Relaxed structures from a DFT study of the aqueous cleavage of the Ge-H bond of Ge(SiH3)2(OH)-H (a cluster model of SiGe) by HF2⁻; 3 further explicit waters

They can include metastable forms and fragments. Learned potentials proposed many of the starting structures.

The reactants' complex (2 F, 1 Ge, 15 H, 4 O and 2 Si atoms, charge -1, singlet), relaxed in B3LYP-D4 in a continuum of water:
24
pbc="F F F"
O 0.21 0.591 0.114
Ge 0.315 1.108 -1.649
Si -1.943 1.734 -2.136
Si 1.172 -0.772 -2.867
H 1.283 2.314 -1.704
F -0.976 -1.111 3.408
F 1.283 -1.471 3.459
O 2.421 -0.551 1.213
O -1.083 1.469 2.401
O -1.442 -1.577 0.717
H 1.057 0.207 0.462
H -2.031 2.25 -3.526
H -2.393 2.788 -1.192
H -2.825 0.547 -2
H 1.348 -0.418 -4.3
H 0.22 -1.907 -2.759
H 2.483 -1.185 -2.302
H 0.186 -1.301 3.447
H 2.682 -1.319 0.682
H 2.037 -0.929 2.041
H -1.105 0.597 2.847
H -0.642 1.267 1.545
H -1.369 -1.509 1.692
H -0.889 -0.825 0.407

The products' complex (2 F, 1 Ge, 15 H, 4 O and 2 Si atoms, charge -1, singlet), relaxed in B3LYP-D4 in a continuum of water:
24
pbc="F F F"
O -0.119 -0.363 -1.204
Ge -0.048 0.603 0.355
Si 1.724 -0.04 1.832
Si -1.503 2.5 0.453
H -2.974 0.273 -1.705
F 1.31 1.871 -0.493
F -1.353 -0.644 1.102
O -0.73 -3.187 1.565
O 0.863 -2.926 -0.766
O 1.491 1.225 -3.024
H 0.397 0.071 -1.914
H 2.867 -0.534 1.022
H 2.168 1.15 2.603
H 1.315 -1.1 2.789
H -2.842 2.166 1.002
H -1.662 3.056 -0.915
H -0.879 3.536 1.318
H 2.349 0.812 -3.201
H -0.195 -3.202 2.372
H -0.986 -2.239 1.452
H 0.376 -3.142 0.058
H 0.543 -2.018 -0.98
H 1.567 1.595 -2.109
H -3.682 0.537 -1.611

An intermediate (2 F, 1 Ge, 15 H, 4 O and 2 Si atoms, charge -1, singlet), relaxed in B3LYP-D4 in a continuum of water:
24
pbc="F F F"
O -0.592 -3.17 0.659
Ge -0.225 -1.426 -0.169
Si -2.16 -1.168 -1.539
Si 0.044 -0.055 1.769
H 1.058 -1.934 -0.842
F 0.285 0.53 -1.243
F 1.184 -4.158 1.913
O 2.723 1.366 -0.848
O 1.554 3.778 0.068
O -0.945 2.792 -0.825
H 0.402 -3.721 1.376
H -3.125 -2.281 -1.33
H -1.776 -1.145 -2.974
H -2.842 0.108 -1.204
H -0.225 -0.835 3.007
H 1.426 0.483 1.843
H -0.909 1.084 1.719
H -1.398 -3.162 1.2
H 3.075 0.844 -0.112
H 1.813 0.994 -1.01
H 0.637 3.539 -0.193
H 2.07 2.986 -0.198
H -0.529 1.902 -0.989
H -1.545 2.648 -0.078

An intermediate (2 F, 1 Ge, 15 H, 4 O and 2 Si atoms, charge -1, singlet), relaxed in B3LYP-D4 in a continuum of water:
24
pbc="F F F"
O 1.529 -0.074 0.239
Ge 0.654 1.033 -1.655
Si 0.979 -1.023 -2.83
Si -1.342 1.579 -0.455
H 1.891 1.91 -1.4
F 0.1 1.996 -3.218
F 0.055 -1.989 1.115
O -1.884 -2.001 -0.62
O 1.151 1.481 2.499
O -0.439 -0.623 3.248
H 0.97 -0.848 0.547
H 2.166 -0.887 -3.717
H -0.208 -1.288 -3.682
H 1.194 -2.174 -1.92
H -2.514 1.274 -1.316
H -1.479 0.858 0.831
H -1.34 3.043 -0.183
H 1.52 0.545 1.008
H -1.155 -1.989 0.06
H -2.633 -1.568 -0.188
H 0.563 0.77 2.863
H 1.898 1.533 3.114
H -0.299 -1.184 2.43
H -1.375 -0.374 3.23
